Relaxed surfaces of CsGe2Al7Si9Th6 (P-6m2)

Miller indices refer to the conventional cell with roughly a = 4.2 Å, c = 37.2 Å. A slab's termination, or an adsorbate's site, needn't be the most stable one. Unless it was free, the lattice is the bulk crystal's, which may come from another functional.

A (11-20) slab (35 Al, 5 Cs, 10 Ge, 45 Si and 30 Th atoms), relaxed in r2SCAN:
125
Lattice="7.2404 0 0 0 37.0097 0 0 0 24.7405" pbc="T T F"
Cs 7.178 0 7.377
Ge 2.302 2.983 7.886
Al 4.824 10.172 7.932
Al 4.84 18.505 7.931
Al 4.824 26.838 7.932
Ge 2.302 34.027 7.886
Si 4.915 6.159 8.133
Si 4.915 30.851 8.133
Si 2.317 10.028 8.168
Si 4.885 14.303 8.21
Si 2.338 18.505 8.172
Si 4.885 22.707 8.21
Si 2.317 26.981 8.168
Al 2.504 5.421 8.29
Si 2.382 14.286 8.263
Si 2.382 22.723 8.263
Al 2.504 31.589 8.29
Th 7.208 8.058 8.361
Th 0.03 12.26 8.417
Th 0.037 16.35 8.414
Th 0.037 20.66 8.414
Th 0.03 24.75 8.417
Th 7.208 28.952 8.361
Al 4.591 3.706 8.529
Al 4.591 33.304 8.529
Cs 3.523 0 9.947
Ge 6.113 2.761 10.243
Al 1.298 3.501 10.199
Th 3.638 7.988 10.219
Si 5.984 10.051 10.181
Si 5.985 18.505 10.187
Si 5.984 26.959 10.181
Th 3.638 29.022 10.219
Al 1.298 33.509 10.199
Ge 6.113 34.249 10.243
Al 6.038 5.372 10.27
Si 1.209 6.148 10.314
Al 1.206 10.141 10.311
Th 3.637 12.246 10.283
Si 1.224 14.305 10.334
Si 6.023 14.305 10.287
Th 3.621 16.343 10.282
Al 1.21 18.505 10.305
Th 3.621 20.666 10.282
Si 1.224 22.704 10.334
Si 6.023 22.704 10.287
Th 3.637 24.764 10.283
Al 1.206 26.869 10.311
Si 1.209 30.862 10.314
Al 6.038 31.637 10.27
Cs 7.226 0 12.37
Ge 2.429 2.775 12.37
Al 4.857 3.435 12.37
Al 2.425 5.319 12.37
Si 4.839 6.12 12.37
Th 7.233 7.987 12.37
Si 2.471 9.997 12.37
Al 4.889 10.117 12.37
Th 0.01 12.275 12.37
Si 2.485 14.284 12.37
Si 4.852 14.292 12.37
Th 0.005 16.326 12.37
Si 2.464 18.505 12.37
Al 4.894 18.505 12.37
Th 0.005 20.684 12.37
Si 2.485 22.726 12.37
Si 4.852 22.717 12.37
Th 0.01 24.734 12.37
Al 4.889 26.893 12.37
Si 2.471 27.013 12.37
Th 7.233 29.023 12.37
Si 4.839 30.89 12.37
Al 2.425 31.69 12.37
Al 4.857 33.575 12.37
Ge 2.429 34.234 12.37
Si 1.209 6.148 14.427
Al 1.206 10.141 14.43
Si 1.224 14.305 14.406
Al 1.21 18.505 14.436
Si 1.224 22.704 14.406
Al 1.206 26.869 14.43
Si 1.209 30.862 14.427
Ge 6.113 2.761 14.497
Al 1.298 3.501 14.542
Al 6.038 5.372 14.47
Th 3.638 7.988 14.521
Th 3.637 12.246 14.457
Si 6.023 14.305 14.454
Th 3.621 16.343 14.459
Th 3.621 20.666 14.459
Si 6.023 22.704 14.454
Th 3.637 24.764 14.457
Th 3.638 29.022 14.521
Al 6.038 31.637 14.47
Al 1.298 33.509 14.542
Ge 6.113 34.249 14.497
Si 5.984 10.051 14.56
Si 5.985 18.505 14.553
Si 5.984 26.959 14.56
Cs 3.523 0 14.793
Al 4.591 3.706 16.212
Al 4.591 33.304 16.212
Th 0.03 12.26 16.324
Th 0.037 16.35 16.327
Th 0.037 20.66 16.327
Th 0.03 24.75 16.324
Th 7.208 8.058 16.38
Th 7.208 28.952 16.38
Al 2.504 5.421 16.45
Si 2.382 14.286 16.478
Si 4.885 14.303 16.53
Si 2.382 22.723 16.478
Si 4.885 22.707 16.53
Al 2.504 31.589 16.45
Si 4.915 6.159 16.607
Si 2.317 10.028 16.573
Si 2.338 18.505 16.569
Si 2.317 26.981 16.573
Si 4.915 30.851 16.607
Al 4.824 10.172 16.808
Al 4.84 18.505 16.81
Al 4.824 26.838 16.808
Ge 2.302 2.983 16.854
Ge 2.302 34.027 16.854
Cs 7.178 0 17.364

A (10-15) slab (28 Al, 4 Cs, 8 Ge, 36 Si and 24 Th atoms), relaxed in r2SCAN with the first 39 atoms held:
100
Lattice="4.1802 0 0 2.0901 41.199 0 0 0 29.0493" pbc="T T F"
Si 4.18 14.502 12.211
Si 2.09 28.284 12.234
Th 4.18 26.085 12.502
Ge 4.18 31.825 12.623
Si 2.09 23.711 12.684
Cs 2.09 34.837 12.753
Al 4.18 4.862 12.869
Al 2.09 40.655 12.912
Th 2.09 2.389 13.003
Al 4.18 38.462 13.182
Al 2.09 13.972 13.295
Th 4.18 11.458 13.408
Al 2.09 30.682 13.407
Si 2.09 9.127 13.612
Al 4.18 23.083 13.721
Th 2.09 20.636 13.867
Si 4.18 18.287 14.062
Si 4.18 40.86 14.355
Si 4.18 8.594 14.694
Al 2.09 27.958 14.762
Th 2.09 6.248 14.89
Si 4.18 3.704 14.989
Si 2.09 17.76 15.148
Ge 4.18 36.789 15.051
Th 4.18 15.426 15.349
Si 2.09 12.912 15.463
Si 4.18 26.693 15.486
Th 2.09 24.495 15.755
Si 4.18 22.12 15.936
Ge 2.09 30.234 15.875
Cs 4.18 33.246 16.005
Al 2.09 3.271 16.121
Al 4.18 39.065 16.164
Th 4.18 0.799 16.255
Al 2.09 36.871 16.434
Al 4.18 12.382 16.547
Th 2.09 9.867 16.66
Al 4.18 29.091 16.659
Si 4.18 7.537 16.864
Si 4.18 11.661 8.336
Ge 4.18 40.198 8.498
Si 4.18 7.201 8.566
Th 2.09 9.453 8.578
Al 2.09 31.075 8.651
Si 2.09 20.801 8.799
Si 4.18 29.738 8.927
Cs 4.18 36.603 8.896
Si 2.09 16.327 9.054
Th 4.18 18.586 9.051
Al 2.09 6.18 9.236
Ge 2.09 33.416 9.177
Th 2.09 27.645 9.416
Si 4.18 25.484 9.454
Al 2.09 1.155 9.726
Al 4.18 15.386 9.834
Th 4.18 3.933 9.894
Al 2.09 40.199 9.912
Th 2.09 12.988 10.191
Al 4.18 32.332 10.152
Al 2.09 24.544 10.295
Si 4.18 10.709 10.444
Th 4.18 22.157 10.664
Si 2.09 19.855 10.904
Si 4.18 1.268 11.189
Si 2.09 10.131 11.446
Al 4.18 29.566 11.472
Si 2.09 5.343 11.661
Th 4.18 7.804 11.679
Ge 2.09 38.382 11.729
Si 4.18 19.304 11.907
Th 2.09 16.975 12.151
Al 2.09 21.453 16.988
Th 4.18 19.05 17.062
Si 2.09 16.7 17.304
Si 2.09 39.262 17.531
Si 2.09 7.02 17.881
Al 4.18 26.209 17.974
Th 4.18 4.676 18.154
Si 2.09 2.133 18.289
Si 4.18 16.191 18.32
Ge 2.09 35.174 18.38
Th 2.09 13.856 18.611
Si 4.18 11.364 18.788
Th 4.18 22.862 18.842
Si 2.09 25.033 18.901
Ge 4.18 28.612 19.185
Si 2.09 20.568 19.312
Th 4.18 40.387 19.349
Al 2.09 27.395 19.494
Cs 2.09 31.506 19.538
Al 4.18 35.859 19.538
Al 2.09 37.674 19.49
Al 4.18 1.599 19.581
Th 4.18 8.268 19.736
Si 2.09 6.041 19.981
Al 2.09 10.676 19.964
Th 2.09 17.445 20.168
Si 4.18 15.23 20.427
Al 4.18 19.85 20.428
Si 4.18 37.891 20.884

A (11-22) slab (35 Al, 5 Cs, 10 Ge, 45 Si and 30 Th atoms), relaxed in r2SCAN with the first 53 atoms held:
125
Lattice="7.2404 0 0 0 37.245 0 0 0 28.2213" pbc="T T F"
Al 1.207 18.153 12.034
Si 6.034 18.153 12.034
Cs 0 36.776 12.034
Ge 2.413 2.276 12.344
Th 3.62 20.348 12.282
Al 4.827 2.954 12.42
Si 1.207 22.344 12.507
Si 6.034 22.34 12.507
Al 2.413 4.794 12.628
Si 4.827 5.607 12.72
Th 3.62 24.352 12.734
Th 0 7.452 12.928
Al 1.207 26.472 12.973
Si 6.034 26.58 12.985
Si 2.413 9.492 13.159
Al 4.827 9.6 13.171
Th 3.62 28.62 13.216
Th 0 11.721 13.411
Si 1.207 30.465 13.424
Al 6.034 31.278 13.516
Si 2.413 13.732 13.638
Si 4.827 13.728 13.637
Al 1.207 33.118 13.724
Ge 6.034 33.796 13.801
Th 0 15.724 13.863
Si 2.413 17.919 14.111
Al 4.827 17.919 14.111
Cs 3.62 36.541 14.111
Ge 6.034 2.042 14.421
Th 0 20.114 14.359
Al 1.207 2.72 14.497
Si 2.413 22.105 14.583
Si 4.827 22.109 14.584
Al 6.034 4.559 14.705
Si 1.207 5.372 14.797
Th 0 24.117 14.811
Th 3.62 7.217 15.005
Al 4.827 26.237 15.05
Si 2.413 26.345 15.062
Si 6.034 9.258 15.236
Al 1.207 9.366 15.248
Th 0 28.385 15.293
Th 3.62 11.486 15.487
Si 4.827 30.231 15.501
Al 2.413 31.044 15.593
Si 1.207 13.494 15.714
Si 6.034 13.498 15.715
Al 4.827 32.883 15.801
Th 3.62 15.489 15.94
Ge 2.413 33.561 15.877
Al 1.207 17.684 16.188
Si 6.034 17.684 16.188
Cs 0 36.307 16.188
Ge 2.261 3.067 7.892
Si 4.908 6.158 8.528
Al 4.568 3.674 8.628
Al 2.503 5.413 8.603
Al 4.814 10.143 8.772
Th 7.2 7.989 8.955
Si 2.309 9.97 8.981
Cs 3.451 37.218 9.208
Th 0.014 12.16 9.472
Si 2.377 14.19 9.539
Si 4.875 14.211 9.504
Al 4.861 18.415 9.772
Th 0.026 16.221 9.944
Si 2.348 18.397 9.934
Ge 6.076 2.523 10.237
Al 1.269 3.259 10.253
Th 0.031 20.507 10.418
Si 4.888 22.577 10.44
Si 2.384 22.589 10.467
Al 6.023 5.112 10.55
Si 1.198 5.873 10.69
Al 4.833 26.718 10.72
Th 3.623 7.718 10.799
Th 0.016 24.589 10.876
Si 2.323 26.847 10.881
Si 5.963 9.769 10.997
Al 1.184 9.841 11.114
Th 3.616 11.942 11.335
Th 7.189 28.764 11.317
Si 4.902 30.694 11.308
Al 2.501 31.428 11.529
Ge 2.275 33.901 11.469
Si 1.21 13.971 11.592
Si 6.008 13.971 11.573
Th 3.609 15.994 11.794
Al 4.574 33.087 11.943
Al 4.574 2.75 16.278
Th 3.609 19.844 16.427
Si 1.21 21.866 16.63
Si 6.008 21.866 16.648
Al 2.501 4.41 16.692
Ge 2.275 1.936 16.752
Si 4.902 5.143 16.914
Th 7.189 7.074 16.905
Th 3.616 23.896 16.886
Al 1.184 25.997 17.108
Si 5.963 26.068 17.224
Si 2.323 8.99 17.34
Th 0.016 11.249 17.346
Th 3.623 28.12 17.422
Al 4.833 9.119 17.502
Si 1.198 29.964 17.531
Al 6.023 30.726 17.671
Si 2.384 13.249 17.754
Si 4.888 13.261 17.781
Th 0.031 15.331 17.803
Al 1.269 32.578 17.968
Ge 6.076 33.315 17.984
Si 2.348 17.441 18.288
Th 0.026 19.617 18.277
Al 4.861 17.423 18.45
Si 2.377 21.648 18.682
Si 4.875 21.627 18.718
Th 0.014 23.678 18.749
Cs 3.451 35.864 19.014
Si 2.309 25.867 19.241
Th 7.2 27.848 19.266
Al 4.814 25.695 19.449
Al 2.503 30.425 19.618
Al 4.568 32.163 19.593
Si 4.908 29.679 19.693
Ge 2.261 32.771 20.329

A (11-21) slab (35 Al, 5 Cs, 10 Ge, 45 Si and 30 Th atoms), relaxed in r2SCAN with the first 47 atoms held:
125
Lattice="7.2404 0 0 3.6202 37.0686 0 0 0 26.6582" pbc="T T F"
Si 6.034 22.564 11.402
Si 8.447 22.568 11.402
Th 3.62 24.585 11.516
Al 8.447 26.716 11.636
Si 6.034 26.824 11.643
Th 3.62 28.874 11.758
Si 8.447 30.728 11.863
Al 6.034 31.545 11.909
Al 8.447 33.393 12.014
Ge 6.034 34.074 12.052
Cs 3.62 36.833 12.208
Ge 2.413 2.523 12.364
Al 4.827 3.204 12.402
Al 2.413 5.052 12.506
Si 4.827 5.869 12.553
Th 7.24 7.723 12.657
Si 2.413 9.773 12.773
Al 4.827 9.882 12.779
Th 7.24 12.012 12.899
Si 2.413 14.033 13.014
Si 4.827 14.029 13.013
Th 7.24 16.034 13.127
Si 2.413 18.24 13.251
Al 4.827 18.24 13.251
Th 7.24 20.445 13.376
Si 2.413 22.446 13.489
Si 4.827 22.45 13.489
Th 7.24 24.467 13.603
Al 4.827 26.598 13.723
Si 9.654 26.706 13.729
Th 7.24 28.756 13.845
Si 4.827 30.61 13.95
Al 9.654 31.427 13.996
Al 4.827 33.275 14.1
Ge 9.654 33.957 14.139
Cs 7.24 36.715 14.295
Ge 6.034 2.405 14.45
Al 1.207 3.086 14.489
Al 6.034 4.934 14.593
Si 1.207 5.751 14.639
Th 3.62 7.605 14.744
Si 6.034 9.655 14.86
Al 1.207 9.764 14.866
Th 3.62 11.894 14.986
Si 6.034 13.915 15.1
Si 8.447 13.912 15.1
Th 3.62 15.916 15.213
Ge 2.265 3.051 7.881
Si 4.901 6.193 8.337
Al 4.81 10.18 8.358
Al 2.504 5.431 8.459
Al 4.571 3.705 8.575
Si 2.303 10.016 8.575
Th 7.199 8.032 8.657
Al 4.821 18.488 8.826
Th 7.247 12.229 8.942
Si 2.364 14.261 8.899
Si 4.863 14.281 8.859
Si 2.316 18.475 9.061
Cs 7.136 36.903 9.141
Th 7.251 16.31 9.179
Si 4.88 22.673 9.331
Th 7.259 20.616 9.414
Si 2.379 22.689 9.353
Al 4.834 26.827 9.373
Si 9.563 26.973 9.528
Th 7.254 24.716 9.647
Si 4.899 30.825 9.745
Ge 9.508 34.033 9.744
Th 7.192 28.919 9.856
Al 9.741 31.577 9.927
Ge 6.074 2.664 10.248
Al 1.272 3.37 10.225
Al 4.562 33.255 10.254
Al 6.02 5.257 10.412
Si 1.194 6.027 10.51
Th 3.622 7.869 10.519
Si 5.959 9.926 10.598
Al 1.18 10.006 10.712
Th 3.611 12.118 10.814
Si 5.998 14.159 10.936
Si 8.439 14.158 10.961
Th 3.593 16.194 11.043
Si 5.956 18.365 11.083
Al 8.42 18.359 11.186
Th 3.599 20.525 11.284
Al 8.428 18.109 15.319
Si 5.963 18.108 15.417
Th 3.597 20.281 15.459
Si 8.444 22.319 15.54
Si 6.002 22.318 15.565
Th 3.613 24.358 15.689
Al 8.43 26.467 15.791
Si 5.969 26.558 15.9
Th 3.62 28.61 15.984
Si 8.462 30.463 15.981
Al 6.054 31.195 16.079
Al 4.564 3.221 16.254
Al 8.518 33.079 16.298
Ge 6.071 33.811 16.257
Al 2.504 4.899 16.578
Th 7.191 7.562 16.645
Ge 2.266 2.444 16.774
Si 4.9 5.654 16.76
Th 7.256 11.76 16.853
Si 2.323 9.506 16.976
Al 4.834 9.65 17.129
Th 7.264 15.857 17.09
Cs 10.71 36.609 17.12
Si 2.38 13.782 17.151
Si 4.884 13.795 17.176
Th 7.255 20.165 17.318
Si 2.322 17.995 17.444
Si 2.366 22.215 17.604
Si 4.867 22.199 17.643
Th 7.251 24.247 17.556
Al 4.825 17.981 17.672
Al 4.382 32.727 17.688
Th 7.23 28.455 17.839
Si 9.557 26.445 17.928
Al 4.819 26.327 18.15
Si 4.898 30.291 18.167
Al 9.637 30.896 18.19
Ge 9.497 33.417 18.643
Cs 6.643 32.706 20.54

A (11-23) slab (35 Al, 5 Cs, 10 Ge, 45 Si and 30 Th atoms), relaxed in r2SCAN with the first 56 atoms held:
125
Lattice="7.2404 0 0 3.6202 37.5371 0 0 0 29.0121" pbc="T T F"
Al 4.827 26.499 12.218
Si 9.654 26.606 12.236
Ge 2.413 2.026 12.311
Al 4.827 2.699 12.425
Th 3.62 15.718 12.511
Th 7.24 28.63 12.579
Al 2.413 4.524 12.735
Si 4.827 5.33 12.871
Si 6.034 17.896 12.88
Al 8.447 17.896 12.88
Si 4.827 30.461 12.889
Al 9.654 31.268 13.026
Th 7.24 7.161 13.182
Th 3.62 20.074 13.249
Al 4.827 33.093 13.335
Ge 9.654 33.766 13.449
Si 2.413 9.186 13.525
Al 4.827 9.293 13.543
Si 6.034 22.05 13.584
Si 8.447 22.053 13.585
Th 7.24 11.397 13.899
Th 3.62 24.046 13.922
Cs 7.24 36.49 13.911
Si 2.413 13.393 14.237
Si 4.827 13.389 14.237
Al 8.447 26.149 14.279
Si 6.034 26.256 14.297
Ge 6.034 1.677 14.372
Al 1.207 2.349 14.486
Th 7.24 15.369 14.572
Th 3.62 28.281 14.64
Al 6.034 4.175 14.795
Si 1.207 4.981 14.932
Si 2.413 17.547 14.941
Al 4.827 17.547 14.941
Si 8.447 30.112 14.95
Al 6.034 30.919 15.087
Th 3.62 6.812 15.242
Th 7.24 19.725 15.31
Al 8.447 32.744 15.396
Ge 6.034 33.416 15.51
Si 6.034 8.837 15.585
Al 1.207 8.944 15.603
Si 2.413 21.7 15.645
Si 4.827 21.704 15.646
Th 3.62 11.047 15.96
Th 7.24 23.697 15.983
Cs 3.62 36.141 15.971
Si 6.034 13.043 16.298
Si 8.447 13.04 16.297
Al 4.827 25.8 16.339
Ge 2.413 1.327 16.433
Si 9.654 25.907 16.358
Al 4.827 2 16.547
Th 3.62 15.019 16.633
Th 7.24 27.932 16.701
Ge 2.27 3.076 7.898
Al 4.574 3.645 8.671
Al 2.507 5.376 8.748
Si 4.909 6.132 8.714
Cs 7.064 37.428 9.049
Th 7.207 7.918 9.242
Al 4.82 10.075 9.183
Si 2.316 9.893 9.381
Th 7.259 12.049 9.99
Si 4.88 14.086 10.133
Ge 6.087 2.42 10.221
Si 2.377 14.067 10.166
Al 1.29 3.132 10.273
Al 4.861 18.273 10.634
Al 6.028 4.975 10.675
Th 7.267 16.077 10.684
Si 2.349 18.25 10.798
Si 1.204 5.717 10.861
Si 8.436 30.759 10.879
Th 3.625 7.549 11.075
Al 6.133 31.608 11.187
Ge 5.929 34.061 11.165
Si 5.968 9.58 11.383
Th 7.271 20.335 11.399
Al 1.188 9.645 11.501
Si 4.888 22.402 11.536
Al 8.235 33.149 11.522
Si 2.384 22.407 11.56
Cs 10.756 36.785 11.579
Th 3.617 11.728 11.842
Th 7.271 24.378 12.068
Si 6.013 13.738 12.188
Si 8.453 13.741 12.207
Al 2.634 3.764 16.633
Al 8.425 17.186 16.981
Si 4.837 29.71 16.966
Si 4.966 4.529 17.072
Th 7.178 6.555 17.124
Si 5.956 17.176 17.082
Al 9.676 30.466 17.157
Th 3.591 19.33 17.365
Al 4.915 32.299 17.567
Ge 9.684 33.009 17.603
Si 2.319 8.442 17.67
Si 5.994 21.338 17.691
Si 8.437 21.348 17.673
Al 4.832 8.574 17.839
Th 7.252 10.704 17.8
Th 3.607 23.349 18.054
Si 2.379 12.683 18.322
Si 4.883 12.691 18.346
Al 8.424 25.43 18.366
Th 7.261 14.751 18.492
Si 5.97 25.472 18.475
Th 3.635 27.52 18.724
Cs 7.031 35.486 18.738
Si 2.317 16.838 19.08
Si 8.528 29.346 19.137
Al 8.043 31.83 19.054
Th 7.25 19.005 19.199
Al 5.993 29.897 19.242
Al 4.82 16.797 19.307
Si 2.352 21.016 19.715
Si 4.859 20.986 19.743
Th 7.227 23.04 19.889
Ge 5.81 32.329 19.957
Si 9.527 25.208 20.501
Th 7.218 27.134 20.561
Al 4.805 25.109 20.701

A (10-10) slab (21 Al, 3 Cs, 6 Ge, 27 Si and 18 Th atoms), relaxed in r2SCAN with the first 25 atoms held:
75
Lattice="4.1802 0 0 0 37.0097 0 0 0 28.4473" pbc="T T F"
Ge 0 2.763 13.017
Al 0 5.296 13.017
Si 0 10.025 13.017
Si 0 14.292 13.017
Si 0 18.505 13.017
Si 0 22.718 13.017
Si 0 26.985 13.017
Al 0 31.713 13.017
Ge 0 34.247 13.017
Al 2.09 3.445 14.224
Si 2.09 6.114 14.224
Al 2.09 10.134 14.224
Si 2.09 14.288 14.224
Al 2.09 18.505 14.224
Si 2.09 22.722 14.224
Al 2.09 26.876 14.224
Si 2.09 30.895 14.224
Al 2.09 33.564 14.224
Cs 0 0 15.43
Th 0 7.972 15.43
Th 0 12.267 15.43
Th 0 16.296 15.43
Th 0 20.714 15.43
Th 0 24.742 15.43
Th 0 29.038 15.43
Cs 0 0 7.714
Ge 2.09 2.804 9.186
Ge 2.09 34.206 9.186
Al 2.09 5.143 9.735
Al 2.09 31.866 9.735
Al 0 10.156 10.536
Al 0 18.505 10.528
Al 0 26.853 10.536
Al 0 3.376 10.568
Si 0 6.17 10.623
Si 0 30.84 10.623
Al 0 33.633 10.568
Si 0 14.31 10.738
Si 0 22.699 10.738
Cs 2.09 0 11.661
Th 2.09 7.955 11.833
Th 2.09 29.054 11.833
Th 2.09 12.288 11.875
Th 2.09 16.299 11.883
Th 2.09 20.711 11.883
Th 2.09 24.722 11.875
Si 2.09 10.055 16.634
Si 2.09 14.292 16.633
Si 2.09 18.505 16.633
Si 2.09 22.717 16.633
Si 2.09 26.955 16.634
Ge 2.09 2.866 16.711
Al 2.09 5.536 16.711
Al 2.09 31.473 16.711
Ge 2.09 34.144 16.711
Al 0 3.817 17.525
Al 0 33.193 17.525
Al 0 10.202 17.824
Si 0 14.336 17.787
Al 0 18.505 17.844
Si 0 22.674 17.787
Al 0 26.808 17.824
Si 0 6.223 18.054
Si 0 30.786 18.054
Th 2.09 8.231 19.022
Th 2.09 28.778 19.022
Th 2.09 12.24 19.096
Th 2.09 16.407 19.091
Th 2.09 20.603 19.091
Th 2.09 24.77 19.096
Si 0 14.32 20.076
Si 0 22.689 20.076
Si 0 10.131 20.182
Si 0 18.505 20.178
Si 0 26.878 20.182
